Relaxed point defects in SrNi3 (R-3m)

Each is one defect in a periodic cell, named by the atoms that it adds and removes. Nearby atoms may have rearranged, and its site needn't be the most stable one. Unless it was free, the lattice is the bulk crystal's, which may come from another functional.

One Ni vacancy (Ni35Sr12, net moment 13.2 μB), relaxed in r2SCAN:
47
Lattice="-5.1086 -2.9495 8.1704 0 5.8989 8.1704 -5.1086 2.9495 -8.1704" pbc="T T T"
Sr -5.109 2.949 -4.699
Ni -2.554 1.475 -4.085
Ni -6.435 2.184 -1.955
Ni -3.782 2.184 -1.955
Ni -5.109 4.481 -1.955
Ni -5.109 2.949 -0.136
Sr -5.109 0 0
Sr 0 0 0
Ni -7.722 1.44 0.014
Ni -2.495 1.44 0.014
Sr -2.554 4.424 0
Ni -5.109 5.968 0.014
Ni -6.377 2.217 1.763
Ni -3.84 2.217 1.763
Ni -5.109 4.414 1.763
Ni -7.666 -0.016 1.942
Ni -2.552 -0.016 1.942
Ni -8.955 2.218 1.942
Ni -1.262 2.218 1.942
Ni -6.398 6.647 1.942
Ni -3.819 6.647 1.942
Sr -5.109 0.075 3.412
Sr -7.598 4.387 3.412
Sr -2.619 4.387 3.412
Ni -2.554 -1.475 4.085
Ni 0 2.949 4.085
Sr -7.598 1.512 4.758
Sr -2.619 1.512 4.758
Sr -5.109 5.824 4.758
Ni -6.398 -0.748 6.229
Ni -3.819 -0.748 6.229
Ni -8.955 3.681 6.229
Ni -1.262 3.681 6.229
Ni -7.666 5.915 6.229
Ni -2.552 5.915 6.229
Ni -5.109 1.485 6.407
Ni -6.377 3.682 6.407
Ni -3.84 3.682 6.407
Ni -5.109 -0.069 8.156
Sr -2.554 1.475 8.17
Ni -7.722 4.458 8.156
Ni -2.495 4.458 8.156
Ni -5.109 2.949 8.307
Ni -5.109 1.418 10.125
Ni -6.435 3.715 10.125
Ni -3.782 3.715 10.125
Sr -5.109 2.949 12.869
